Relaxed structures from a DFT study of an adlayer of CH3O on Al-terminated RuAl(100)

They can include metastable forms and reference structures, such as a clean host or a free molecule. Learned potentials proposed many of the starting structures, and made any amorphous part.

A slab (Al48CH3ORu36), relaxed in rev-vdW-DF2 with the first 48 atoms held:
89
Lattice="10.7907 0 0 -4.1503 9.9606 0 0 0 27.5" pbc="T T F"
Al 0 0 6
Al 4.15 0.83 6
Al 8.3 1.66 6
Al 1.66 2.49 6
Al 5.81 3.32 6
Al -0.83 4.15 6
Al 3.32 4.98 6
Al 7.471 5.81 6
Al 0.83 6.64 6
Al 4.98 7.471 6
Al -1.66 8.3 6
Al 2.49 9.131 6
Ru 2.075 0.415 7.496
Ru 6.225 1.245 7.496
Ru -0.415 2.075 7.496
Ru 3.735 2.905 7.496
Ru 7.886 3.735 7.496
Ru 1.245 4.565 7.496
Ru 5.395 5.395 7.496
Ru -1.245 6.225 7.496
Ru 2.905 7.056 7.496
Ru 7.055 7.886 7.496
Ru 0.415 8.716 7.496
Ru 4.565 9.546 7.496
Al 0 0 8.993
Al 4.15 0.83 8.993
Al 8.3 1.66 8.993
Al 1.66 2.49 8.993
Al 5.81 3.32 8.993
Al -0.83 4.15 8.993
Al 3.32 4.98 8.993
Al 7.471 5.81 8.993
Al 0.83 6.64 8.993
Al 4.98 7.471 8.993
Al -1.66 8.3 8.993
Al 2.49 9.131 8.993
Ru 2.075 0.415 10.489
Ru 6.225 1.245 10.489
Ru -0.415 2.075 10.489
Ru 3.735 2.905 10.489
Ru 7.886 3.735 10.489
Ru 1.245 4.565 10.489
Ru 5.395 5.395 10.489
Ru -1.245 6.225 10.489
Ru 2.905 7.056 10.489
Ru 7.055 7.886 10.489
Ru 0.415 8.716 10.489
Ru 4.565 9.546 10.489
Al 10.779 0.009 11.985
Al 4.121 0.838 11.961
Al 8.326 1.643 11.976
Al 1.658 2.49 11.991
Al 5.785 3.338 11.976
Al -0.803 4.142 11.963
Al 3.333 4.973 11.985
Al 7.452 5.832 11.963
Al 0.836 6.637 11.963
Al 4.981 7.469 11.99
Al -1.665 8.305 11.963
Al 2.508 9.107 11.961
Ru 6.218 1.235 13.418
Ru 7.893 3.747 13.42
Ru 2.069 0.416 13.53
Ru 1.251 4.565 13.528
Ru -1.24 6.233 13.512
Ru 2.909 7.05 13.53
Ru 7.053 7.891 13.528
Ru 0.411 8.71 13.517
Ru -0.451 2.074 13.604
Ru 3.765 2.907 13.595
Ru 5.408 5.362 13.604
Ru 4.555 9.574 13.595
Al 4.177 0.819 14.774
Al 1.66 2.491 14.799
Al -0.855 4.168 14.778
Al 3.313 4.983 14.827
Al 7.496 5.794 14.778
Al 0.836 6.637 14.792
Al 4.981 7.47 14.799
Al -1.666 8.305 14.792
Al 2.469 9.151 14.774
Al -4.145 9.955 14.827
Al 8.178 1.727 14.911
Al 5.92 3.233 14.911
O 7.037 2.464 16.342
H 8.109 4.023 17.253
C 7.488 3.14 17.517
H 8.093 2.458 18.133
H 6.625 3.485 18.107

A slab (Al48CH3ORu36), relaxed in rev-vdW-DF2 with the first 48 atoms held:
89
Lattice="10.7907 0 0 -4.1503 9.9606 0 0 0 27.5" pbc="T T F"
Al 0 0 6
Al 4.15 0.83 6
Al 8.3 1.66 6
Al 1.66 2.49 6
Al 5.81 3.32 6
Al -0.83 4.15 6
Al 3.32 4.98 6
Al 7.471 5.81 6
Al 0.83 6.64 6
Al 4.98 7.471 6
Al -1.66 8.3 6
Al 2.49 9.131 6
Ru 2.075 0.415 7.496
Ru 6.225 1.245 7.496
Ru -0.415 2.075 7.496
Ru 3.735 2.905 7.496
Ru 7.886 3.735 7.496
Ru 1.245 4.565 7.496
Ru 5.395 5.395 7.496
Ru -1.245 6.225 7.496
Ru 2.905 7.056 7.496
Ru 7.055 7.886 7.496
Ru 0.415 8.716 7.496
Ru 4.565 9.546 7.496
Al 0 0 8.993
Al 4.15 0.83 8.993
Al 8.3 1.66 8.993
Al 1.66 2.49 8.993
Al 5.81 3.32 8.993
Al -0.83 4.15 8.993
Al 3.32 4.98 8.993
Al 7.471 5.81 8.993
Al 0.83 6.64 8.993
Al 4.98 7.471 8.993
Al -1.66 8.3 8.993
Al 2.49 9.131 8.993
Ru 2.075 0.415 10.489
Ru 6.225 1.245 10.489
Ru -0.415 2.075 10.489
Ru 3.735 2.905 10.489
Ru 7.886 3.735 10.489
Ru 1.245 4.565 10.489
Ru 5.395 5.395 10.489
Ru -1.245 6.225 10.489
Ru 2.905 7.056 10.489
Ru 7.055 7.886 10.489
Ru 0.415 8.716 10.489
Ru 4.565 9.546 10.489
Al 0 0.002 11.99
Al 4.144 0.833 11.963
Al 8.319 1.638 11.963
Al 1.647 2.497 11.985
Al 5.783 3.329 11.963
Al -0.805 4.133 11.976
Al 3.322 4.981 11.99
Al 7.445 5.827 11.976
Al 0.859 6.633 11.961
Al 4.992 7.461 11.985
Al -1.678 8.324 11.961
Al 2.495 9.126 11.963
Ru 7.878 3.723 13.42
Ru -1.238 6.236 13.419
Ru 2.071 0.42 13.53
Ru 6.221 1.238 13.513
Ru 3.73 2.905 13.528
Ru 2.911 7.054 13.53
Ru 0.419 8.721 13.517
Ru 4.567 9.54 13.528
Ru -0.428 2.108 13.603
Ru 1.215 4.563 13.594
Ru 5.431 5.396 13.604
Ru 7.065 7.857 13.595
Al 10.789 0 14.799
Al 4.144 0.834 14.793
Al 8.275 1.676 14.778
Al 1.667 2.487 14.827
Al 5.835 3.303 14.778
Al 3.321 4.979 14.799
Al 0.803 6.651 14.775
Al 4.974 7.476 14.827
Al -1.64 8.28 14.775
Al 2.496 9.126 14.793
Al -0.94 4.237 14.91
Al 7.593 5.742 14.912
O -2.057 5.004 16.343
H 7.677 3.425 17.24
C 8.278 4.32 17.512
H -1.652 3.992 18.114
H 7.651 4.99 18.119

A slab (Al48CH3ORu36), relaxed in rev-vdW-DF2 with the first 48 atoms held:
89
Lattice="10.7907 0 0 -4.1503 9.9606 0 0 0 27.5" pbc="T T F"
Al 0 0 6
Al 4.15 0.83 6
Al 8.3 1.66 6
Al 1.66 2.49 6
Al 5.81 3.32 6
Al -0.83 4.15 6
Al 3.32 4.98 6
Al 7.471 5.81 6
Al 0.83 6.64 6
Al 4.98 7.471 6
Al -1.66 8.3 6
Al 2.49 9.131 6
Ru 2.075 0.415 7.496
Ru 6.225 1.245 7.496
Ru -0.415 2.075 7.496
Ru 3.735 2.905 7.496
Ru 7.886 3.735 7.496
Ru 1.245 4.565 7.496
Ru 5.395 5.395 7.496
Ru -1.245 6.225 7.496
Ru 2.905 7.056 7.496
Ru 7.055 7.886 7.496
Ru 0.415 8.716 7.496
Ru 4.565 9.546 7.496
Al 0 0 8.993
Al 4.15 0.83 8.993
Al 8.3 1.66 8.993
Al 1.66 2.49 8.993
Al 5.81 3.32 8.993
Al -0.83 4.15 8.993
Al 3.32 4.98 8.993
Al 7.471 5.81 8.993
Al 0.83 6.64 8.993
Al 4.98 7.471 8.993
Al -1.66 8.3 8.993
Al 2.49 9.131 8.993
Ru 2.075 0.415 10.489
Ru 6.225 1.245 10.489
Ru -0.415 2.075 10.489
Ru 3.735 2.905 10.489
Ru 7.886 3.735 10.489
Ru 1.245 4.565 10.489
Ru 5.395 5.395 10.489
Ru -1.245 6.225 10.489
Ru 2.905 7.056 10.489
Ru 7.055 7.886 10.489
Ru 0.415 8.716 10.489
Ru 4.565 9.546 10.489
Al 4.152 0.83 11.966
Al 8.301 1.667 11.974
Al 1.659 2.491 11.967
Al 5.813 3.321 11.97
Al -0.83 4.151 11.973
Al 3.326 4.984 11.972
Al 7.472 5.81 11.987
Al 0.822 6.638 11.974
Al 4.978 7.472 11.972
Al -1.66 8.296 11.971
Al 2.491 9.13 11.969
Al 6.639 9.954 11.972
Ru 2.078 0.416 13.523
Ru 6.224 1.245 13.528
Ru -0.411 2.069 13.531
Ru 3.736 2.904 13.526
Ru 7.883 3.756 13.537
Ru 1.253 4.564 13.527
Ru 5.414 5.399 13.53
Ru -1.268 6.22 13.543
Ru 2.899 7.056 13.534
Ru 7.06 7.868 13.528
Ru 0.414 8.717 13.526
Ru 4.562 9.55 13.534
Al 4.15 0.83 14.795
Al 8.298 1.683 14.79
Al 1.662 2.49 14.795
Al 5.814 3.328 14.791
Al -0.829 4.151 14.791
Al 3.343 4.985 14.788
Al 0.806 6.634 14.79
Al 4.988 7.466 14.79
Al -1.665 8.301 14.796
Al 2.488 9.131 14.798
Al 6.647 9.935 14.789
Al 7.45 5.808 15.025
O 7.358 5.878 16.787
H -2.317 7.593 17.246
C -2.574 6.57 17.637
H -1.609 6.044 17.788
H 7.747 6.721 18.625

A slab (Al48CH3ORu36), relaxed in rev-vdW-DF2 with the first 48 atoms held:
89
Lattice="10.7907 0 0 -4.1503 9.9606 0 0 0 27.5" pbc="T T F"
Al 0 0 6
Al 4.15 0.83 6
Al 8.3 1.66 6
Al 1.66 2.49 6
Al 5.81 3.32 6
Al -0.83 4.15 6
Al 3.32 4.98 6
Al 7.471 5.81 6
Al 0.83 6.64 6
Al 4.98 7.471 6
Al -1.66 8.3 6
Al 2.49 9.131 6
Ru 2.075 0.415 7.496
Ru 6.225 1.245 7.496
Ru -0.415 2.075 7.496
Ru 3.735 2.905 7.496
Ru 7.886 3.735 7.496
Ru 1.245 4.565 7.496
Ru 5.395 5.395 7.496
Ru -1.245 6.225 7.496
Ru 2.905 7.056 7.496
Ru 7.055 7.886 7.496
Ru 0.415 8.716 7.496
Ru 4.565 9.546 7.496
Al 0 0 8.993
Al 4.15 0.83 8.993
Al 8.3 1.66 8.993
Al 1.66 2.49 8.993
Al 5.81 3.32 8.993
Al -0.83 4.15 8.993
Al 3.32 4.98 8.993
Al 7.471 5.81 8.993
Al 0.83 6.64 8.993
Al 4.98 7.471 8.993
Al -1.66 8.3 8.993
Al 2.49 9.131 8.993
Ru 2.075 0.415 10.489
Ru 6.225 1.245 10.489
Ru -0.415 2.075 10.489
Ru 3.735 2.905 10.489
Ru 7.886 3.735 10.489
Ru 1.245 4.565 10.489
Ru 5.395 5.395 10.489
Ru -1.245 6.225 10.489
Ru 2.905 7.056 10.489
Ru 7.055 7.886 10.489
Ru 0.415 8.716 10.489
Ru 4.565 9.546 10.489
Al 4.152 0.83 11.966
Al 8.301 1.667 11.974
Al 1.659 2.491 11.967
Al 5.813 3.321 11.97
Al -0.83 4.151 11.973
Al 3.326 4.984 11.972
Al 7.472 5.81 11.987
Al 0.821 6.638 11.975
Al 4.978 7.472 11.972
Al -1.66 8.296 11.972
Al 2.491 9.13 11.969
Al 6.639 9.954 11.972
Ru 2.078 0.416 13.522
Ru 6.224 1.245 13.528
Ru -0.411 2.068 13.531
Ru 3.736 2.904 13.526
Ru 7.883 3.756 13.536
Ru 1.253 4.564 13.528
Ru 5.414 5.399 13.53
Ru -1.268 6.22 13.544
Ru 2.899 7.056 13.534
Ru 7.06 7.868 13.528
Ru 0.414 8.717 13.526
Ru 4.562 9.55 13.534
Al 4.15 0.83 14.795
Al 8.297 1.683 14.79
Al 1.662 2.49 14.795
Al 5.814 3.328 14.791
Al -0.829 4.15 14.791
Al 3.343 4.985 14.788
Al 0.805 6.634 14.79
Al 4.988 7.466 14.79
Al -1.664 8.301 14.796
Al 2.488 9.131 14.798
Al 6.647 9.935 14.789
Al 7.449 5.807 15.026
O 7.35 5.868 16.786
H -2.319 7.571 17.274
C -2.579 6.544 17.648
H -1.615 6.011 17.79
H 7.744 6.677 18.639

A slab (Al48C3H9O3Ru36), relaxed in rev-vdW-DF2 with the first 48 atoms held:
99
Lattice="10.7907 0 0 -4.1503 9.9606 0 0 0 27.5" pbc="T T F"
Al 0 0 6
Al 4.15 0.83 6
Al 8.3 1.66 6
Al 1.66 2.49 6
Al 5.81 3.32 6
Al -0.83 4.15 6
Al 3.32 4.98 6
Al 7.471 5.81 6
Al 0.83 6.64 6
Al 4.98 7.471 6
Al -1.66 8.3 6
Al 2.49 9.131 6
Ru 2.075 0.415 7.496
Ru 6.225 1.245 7.496
Ru -0.415 2.075 7.496
Ru 3.735 2.905 7.496
Ru 7.886 3.735 7.496
Ru 1.245 4.565 7.496
Ru 5.395 5.395 7.496
Ru -1.245 6.225 7.496
Ru 2.905 7.056 7.496
Ru 7.055 7.886 7.496
Ru 0.415 8.716 7.496
Ru 4.565 9.546 7.496
Al 0 0 8.993
Al 4.15 0.83 8.993
Al 8.3 1.66 8.993
Al 1.66 2.49 8.993
Al 5.81 3.32 8.993
Al -0.83 4.15 8.993
Al 3.32 4.98 8.993
Al 7.471 5.81 8.993
Al 0.83 6.64 8.993
Al 4.98 7.471 8.993
Al -1.66 8.3 8.993
Al 2.49 9.131 8.993
Ru 2.075 0.415 10.489
Ru 6.225 1.245 10.489
Ru -0.415 2.075 10.489
Ru 3.735 2.905 10.489
Ru 7.886 3.735 10.489
Ru 1.245 4.565 10.489
Ru 5.395 5.395 10.489
Ru -1.245 6.225 10.489
Ru 2.905 7.056 10.489
Ru 7.055 7.886 10.489
Ru 0.415 8.716 10.489
Ru 4.565 9.546 10.489
Al 0 0.001 12.018
Al 4.099 0.863 11.954
Al 8.348 1.616 11.968
Al 1.653 2.494 12.026
Al 5.751 3.347 11.968
Al -0.753 4.1 11.969
Al 3.321 4.98 12.018
Al 7.395 5.862 11.97
Al 0.888 6.614 11.969
Al 4.987 7.466 12.026
Al -1.707 8.344 11.969
Al 2.54 9.097 11.954
Ru 7.89 3.742 13.318
Ru -1.25 6.219 13.321
Ru 6.22 1.236 13.385
Ru 0.42 8.723 13.386
Ru 2.077 0.393 13.592
Ru 3.756 2.911 13.591
Ru 1.21 4.597 13.646
Ru 2.884 7.049 13.592
Ru 7.098 7.865 13.646
Ru 4.562 9.567 13.591
Ru -0.46 2.099 13.65
Ru 5.435 5.363 13.65
Al 4.193 0.801 14.755
Al 1.659 2.491 14.834
Al 4.982 7.47 14.834
Al 2.447 9.159 14.755
Al 0 0 14.857
Al 8.185 1.744 14.879
Al 5.933 3.246 14.879
Al -0.945 4.231 14.879
Al 3.321 4.98 14.857
Al 7.59 5.736 14.879
Al 0.705 6.713 14.88
Al -1.545 8.213 14.88
O 8.709 4.97 16.246
O 7.069 2.51 16.299
O -0.427 7.452 16.304
H 6.026 0.98 17.277
H 0.605 9.01 17.252
C 6.643 1.876 17.5
C 0.007 8.105 17.493
C 8.66 4.889 17.666
H 9.061 3.919 18.004
H 7.618 4.975 18.014
H 7.517 1.558 18.09
H 6.04 2.574 18.102
H -1.534 5.702 18.113
H 0.634 7.424 18.092
H -0.863 8.413 18.095

A slab (Al48C3H9O3Ru36), relaxed in rev-vdW-DF2 with the first 48 atoms held:
99
Lattice="10.7907 0 0 -4.1503 9.9606 0 0 0 27.5" pbc="T T F"
Al 0 0 6
Al 4.15 0.83 6
Al 8.3 1.66 6
Al 1.66 2.49 6
Al 5.81 3.32 6
Al -0.83 4.15 6
Al 3.32 4.98 6
Al 7.471 5.81 6
Al 0.83 6.64 6
Al 4.98 7.471 6
Al -1.66 8.3 6
Al 2.49 9.131 6
Ru 2.075 0.415 7.496
Ru 6.225 1.245 7.496
Ru -0.415 2.075 7.496
Ru 3.735 2.905 7.496
Ru 7.886 3.735 7.496
Ru 1.245 4.565 7.496
Ru 5.395 5.395 7.496
Ru -1.245 6.225 7.496
Ru 2.905 7.056 7.496
Ru 7.055 7.886 7.496
Ru 0.415 8.716 7.496
Ru 4.565 9.546 7.496
Al 0 0 8.993
Al 4.15 0.83 8.993
Al 8.3 1.66 8.993
Al 1.66 2.49 8.993
Al 5.81 3.32 8.993
Al -0.83 4.15 8.993
Al 3.32 4.98 8.993
Al 7.471 5.81 8.993
Al 0.83 6.64 8.993
Al 4.98 7.471 8.993
Al -1.66 8.3 8.993
Al 2.49 9.131 8.993
Ru 2.075 0.415 10.489
Ru 6.225 1.245 10.489
Ru -0.415 2.075 10.489
Ru 3.735 2.905 10.489
Ru 7.886 3.735 10.489
Ru 1.245 4.565 10.489
Ru 5.395 5.395 10.489
Ru -1.245 6.225 10.489
Ru 2.905 7.056 10.489
Ru 7.055 7.886 10.489
Ru 0.415 8.716 10.489
Ru 4.565 9.546 10.489
Al 10.78 0.005 12.003
Al 4.113 0.834 11.96
Al 8.343 1.618 11.97
Al 1.652 2.506 12.008
Al 5.755 3.343 11.971
Al -0.768 4.126 11.973
Al 3.331 4.972 12.008
Al 7.431 5.861 11.974
Al 0.871 6.629 11.974
Al 4.983 7.463 12.009
Al -1.686 8.33 11.96
Al 2.515 9.097 11.96
Ru 7.891 3.741 13.329
Ru 6.216 1.23 13.396
Ru -1.22 6.236 13.402
Ru 2.059 0.43 13.534
Ru 2.897 7.041 13.55
Ru 0.418 8.694 13.488
Ru 3.762 2.897 13.591
Ru 1.22 4.589 13.593
Ru 5.451 5.362 13.646
Ru 7.058 7.867 13.595
Ru 4.556 9.569 13.586
Ru -0.465 2.11 13.65
Al 0 0.004 14.833
Al 4.173 0.791 14.768
Al 1.655 2.514 14.826
Al 3.324 4.979 14.827
Al 4.959 7.464 14.828
Al -1.636 8.285 14.763
Al 2.467 9.142 14.769
Al 8.182 1.741 14.883
Al 5.932 3.245 14.883
Al -0.931 4.234 14.899
Al 7.6 5.745 14.892
Al 0.796 6.652 14.992
O 7.061 2.502 16.297
O -2.076 4.984 16.254
O 0.589 6.734 16.752
H 5.964 1.003 17.276
H 1.818 8.301 17.398
C 6.624 1.869 17.499
C -2.047 5.004 17.685
H 2.428 6.659 17.741
C 1.499 7.263 17.668
H -1.256 5.692 18.023
H 7.492 1.506 18.071
H 6.062 2.587 18.117
H 8.945 3.99 18.067
H 7.767 5.337 18.071
H 1.047 7.316 18.675

A slab (Al48C3H9O3Ru36), relaxed in rev-vdW-DF2 with the first 48 atoms held:
99
Lattice="10.7907 0 0 -4.1503 9.9606 0 0 0 27.5" pbc="T T F"
Al 0 0 6
Al 4.15 0.83 6
Al 8.3 1.66 6
Al 1.66 2.49 6
Al 5.81 3.32 6
Al -0.83 4.15 6
Al 3.32 4.98 6
Al 7.471 5.81 6
Al 0.83 6.64 6
Al 4.98 7.471 6
Al -1.66 8.3 6
Al 2.49 9.131 6
Ru 2.075 0.415 7.496
Ru 6.225 1.245 7.496
Ru -0.415 2.075 7.496
Ru 3.735 2.905 7.496
Ru 7.886 3.735 7.496
Ru 1.245 4.565 7.496
Ru 5.395 5.395 7.496
Ru -1.245 6.225 7.496
Ru 2.905 7.056 7.496
Ru 7.055 7.886 7.496
Ru 0.415 8.716 7.496
Ru 4.565 9.546 7.496
Al 0 0 8.993
Al 4.15 0.83 8.993
Al 8.3 1.66 8.993
Al 1.66 2.49 8.993
Al 5.81 3.32 8.993
Al -0.83 4.15 8.993
Al 3.32 4.98 8.993
Al 7.471 5.81 8.993
Al 0.83 6.64 8.993
Al 4.98 7.471 8.993
Al -1.66 8.3 8.993
Al 2.49 9.131 8.993
Ru 2.075 0.415 10.489
Ru 6.225 1.245 10.489
Ru -0.415 2.075 10.489
Ru 3.735 2.905 10.489
Ru 7.886 3.735 10.489
Ru 1.245 4.565 10.489
Ru 5.395 5.395 10.489
Ru -1.245 6.225 10.489
Ru 2.905 7.056 10.489
Ru 7.055 7.886 10.489
Ru 0.415 8.716 10.489
Ru 4.565 9.546 10.489
Al 10.782 0.01 12.025
Al 4.086 0.849 11.981
Al 8.357 1.642 11.972
Al 1.671 2.476 12.007
Al 5.768 3.367 11.971
Al -0.796 4.131 11.96
Al 3.334 4.975 12.003
Al 7.445 5.846 11.963
Al 0.853 6.613 11.955
Al 4.97 7.477 12.005
Al -1.695 8.312 11.961
Al 2.533 9.09 11.974
Ru 6.225 1.251 13.334
Ru 7.89 3.749 13.407
Ru 0.408 8.697 13.403
Ru 1.261 4.555 13.525
Ru -1.242 6.216 13.487
Ru 7.041 7.917 13.537
Ru 2.077 0.407 13.602
Ru -0.432 2.053 13.592
Ru 5.404 5.378 13.588
Ru 2.896 7.076 13.587
Ru 4.53 9.589 13.637
Ru 3.792 2.871 13.653
Al 1.661 2.485 14.824
Al -0.842 4.14 14.765
Al 3.32 4.979 14.83
Al 7.486 5.823 14.769
Al 0.81 6.649 14.774
Al 4.983 7.49 14.822
Al -1.644 8.282 14.775
Al 4.25 0.738 14.888
Al 8.205 1.734 14.9
Al 5.931 3.251 14.903
Al 2.391 9.218 14.879
Al 10.754 0.001 15.071
O 5.409 0.003 16.294
O 7.079 2.502 16.268
O 6.524 9.875 16.836
H 0.287 8.368 17.251
H -2.575 8.794 17.428
C 0.852 9.294 17.488
C 7.001 2.34 17.687
C -3.201 9.677 17.713
H 1.637 0.59 17.752
H 7.527 1.421 17.989
H 5.948 2.267 18.002
H 1.736 9.022 18.085
H 0.202 9.951 18.087
H 7.469 3.201 18.193
H -3.573 9.493 18.737

A slab (Al48C3H9O3Ru36), relaxed in rev-vdW-DF2 with the first 48 atoms held:
99
Lattice="10.7907 0 0 -4.1503 9.9606 0 0 0 27.5" pbc="T T F"
Al 0 0 6
Al 4.15 0.83 6
Al 8.3 1.66 6
Al 1.66 2.49 6
Al 5.81 3.32 6
Al -0.83 4.15 6
Al 3.32 4.98 6
Al 7.471 5.81 6
Al 0.83 6.64 6
Al 4.98 7.471 6
Al -1.66 8.3 6
Al 2.49 9.131 6
Ru 2.075 0.415 7.496
Ru 6.225 1.245 7.496
Ru -0.415 2.075 7.496
Ru 3.735 2.905 7.496
Ru 7.886 3.735 7.496
Ru 1.245 4.565 7.496
Ru 5.395 5.395 7.496
Ru -1.245 6.225 7.496
Ru 2.905 7.056 7.496
Ru 7.055 7.886 7.496
Ru 0.415 8.716 7.496
Ru 4.565 9.546 7.496
Al 0 0 8.993
Al 4.15 0.83 8.993
Al 8.3 1.66 8.993
Al 1.66 2.49 8.993
Al 5.81 3.32 8.993
Al -0.83 4.15 8.993
Al 3.32 4.98 8.993
Al 7.471 5.81 8.993
Al 0.83 6.64 8.993
Al 4.98 7.471 8.993
Al -1.66 8.3 8.993
Al 2.49 9.131 8.993
Ru 2.075 0.415 10.489
Ru 6.225 1.245 10.489
Ru -0.415 2.075 10.489
Ru 3.735 2.905 10.489
Ru 7.886 3.735 10.489
Ru 1.245 4.565 10.489
Ru 5.395 5.395 10.489
Ru -1.245 6.225 10.489
Ru 2.905 7.056 10.489
Ru 7.055 7.886 10.489
Ru 0.415 8.716 10.489
Ru 4.565 9.546 10.489
Al 10.782 0.013 12.006
Al 4.098 0.847 11.975
Al 8.368 1.639 11.978
Al 1.671 2.48 12.026
Al 5.763 3.364 11.973
Al -0.796 4.139 11.961
Al 3.329 4.974 12.006
Al 7.447 5.837 11.955
Al 0.855 6.604 11.963
Al 4.966 7.477 12.002
Al -1.696 8.319 11.96
Al 2.528 9.088 11.973
Ru 6.232 1.25 13.335
Ru 7.887 3.745 13.403
Ru 0.404 8.694 13.406
Ru 1.259 4.533 13.538
Ru -1.251 6.231 13.487
Ru 7.039 7.896 13.525
Ru 2.096 0.437 13.595
Ru -0.414 2.082 13.595
Ru 3.772 2.865 13.643
Ru 5.402 5.378 13.585
Ru 2.895 7.075 13.59
Ru 4.511 9.581 13.652
Al 0 0.007 14.823
Al -0.849 4.164 14.771
Al 3.316 4.963 14.824
Al 7.487 5.798 14.77
Al 0.812 6.625 14.771
Al 4.98 7.474 14.829
Al -1.65 8.306 14.768
Al 4.26 0.759 14.888
Al 8.216 1.753 14.898
Al 5.911 3.246 14.894
Al 2.366 9.21 14.889
Al 1.692 2.489 15.072
O 5.391 0.011 16.299
O 7.069 2.513 16.266
O 1.722 2.578 16.84
H 0.228 8.398 17.247
H 0.017 3.689 17.337
C 0.779 9.331 17.489
H -0.053 1.952 17.748
C 6.95 2.335 17.68
C 0.638 2.82 17.68
H 4.253 0.044 18.037
H 7.354 1.353 17.973
H 5.892 2.383 17.981
H 1.635 9.074 18.133
H 7.511 3.125 18.209
H 0.987 3.06 18.701

A slab (Al48C6H18O6Ru36), relaxed in rev-vdW-DF2 with the first 48 atoms held:
114
Lattice="10.7907 0 0 -4.1503 9.9606 0 0 0 27.5" pbc="T T F"
Al 0 0 6
Al 4.15 0.83 6
Al 8.3 1.66 6
Al 1.66 2.49 6
Al 5.81 3.32 6
Al -0.83 4.15 6
Al 3.32 4.98 6
Al 7.471 5.81 6
Al 0.83 6.64 6
Al 4.98 7.471 6
Al -1.66 8.3 6
Al 2.49 9.131 6
Ru 2.075 0.415 7.496
Ru 6.225 1.245 7.496
Ru -0.415 2.075 7.496
Ru 3.735 2.905 7.496
Ru 7.886 3.735 7.496
Ru 1.245 4.565 7.496
Ru 5.395 5.395 7.496
Ru -1.245 6.225 7.496
Ru 2.905 7.056 7.496
Ru 7.055 7.886 7.496
Ru 0.415 8.716 7.496
Ru 4.565 9.546 7.496
Al 0 0 8.993
Al 4.15 0.83 8.993
Al 8.3 1.66 8.993
Al 1.66 2.49 8.993
Al 5.81 3.32 8.993
Al -0.83 4.15 8.993
Al 3.32 4.98 8.993
Al 7.471 5.81 8.993
Al 0.83 6.64 8.993
Al 4.98 7.471 8.993
Al -1.66 8.3 8.993
Al 2.49 9.131 8.993
Ru 2.075 0.415 10.489
Ru 6.225 1.245 10.489
Ru -0.415 2.075 10.489
Ru 3.735 2.905 10.489
Ru 7.886 3.735 10.489
Ru 1.245 4.565 10.489
Ru 5.395 5.395 10.489
Ru -1.245 6.225 10.489
Ru 2.905 7.056 10.489
Ru 7.055 7.886 10.489
Ru 0.415 8.716 10.489
Ru 4.565 9.546 10.489
Al 10.784 0.004 11.956
Al 4.187 0.836 12.01
Al 8.263 1.654 12.01
Al 1.667 2.486 11.956
Al 5.817 3.297 11.992
Al -0.895 4.166 12.001
Al 3.328 4.963 11.956
Al 7.506 5.75 12.007
Al 0.794 6.7 12.007
Al 4.972 7.488 11.956
Al -1.595 8.284 12.001
Al 2.484 9.154 11.992
Ru 1.213 4.582 13.354
Ru 7.088 7.868 13.354
Ru 2.107 0.464 13.456
Ru -0.447 2.026 13.456
Ru 5.351 5.379 13.454
Ru 2.949 7.072 13.454
Ru 6.225 1.245 13.555
Ru 3.677 2.917 13.619
Ru 7.91 3.73 13.643
Ru 0.39 8.721 13.643
Ru 4.624 9.534 13.619
Ru -1.246 6.225 13.732
Al 5.796 3.328 14.787
Al 2.505 9.123 14.787
Al 1.544 2.563 14.858
Al -0.735 4.073 14.926
Al 3.193 5.037 14.872
Al 7.367 5.863 14.906
Al 0.932 6.588 14.906
Al 5.107 7.414 14.871
Al -1.754 8.378 14.925
Al -4.034 9.888 14.859
Al 4.166 0.845 15.042
Al 8.283 1.645 15.042
O 0.424 3.264 16.253
O 2.03 5.801 16.304
O 6.268 6.652 16.303
O -2.913 9.182 16.253
O 4.117 0.845 16.817
O 8.327 1.647 16.817
H 5.211 5.162 17.342
H 3.083 7.297 17.336
H 6.964 0.146 17.357
H 5.478 2.345 17.361
C 5.911 6.003 17.524
C 2.386 6.455 17.523
C 7.953 0.582 17.643
C 4.489 1.909 17.644
H 3.752 2.743 17.62
H 4.539 9.709 17.621
C 0.379 3.197 17.684
C -2.871 9.229 17.684
H -0.564 2.72 17.994
H 6.812 5.598 18.012
H 1.484 6.859 18.01
H -1.952 9.747 18.003
H 1.232 2.607 18.054
H 0.442 4.213 18.107
H -2.882 8.204 18.091
H -3.753 9.768 18.064
H 2.87 5.74 18.207
H 5.431 6.723 18.206
H 7.858 0.923 18.691
H 4.581 1.567 18.692
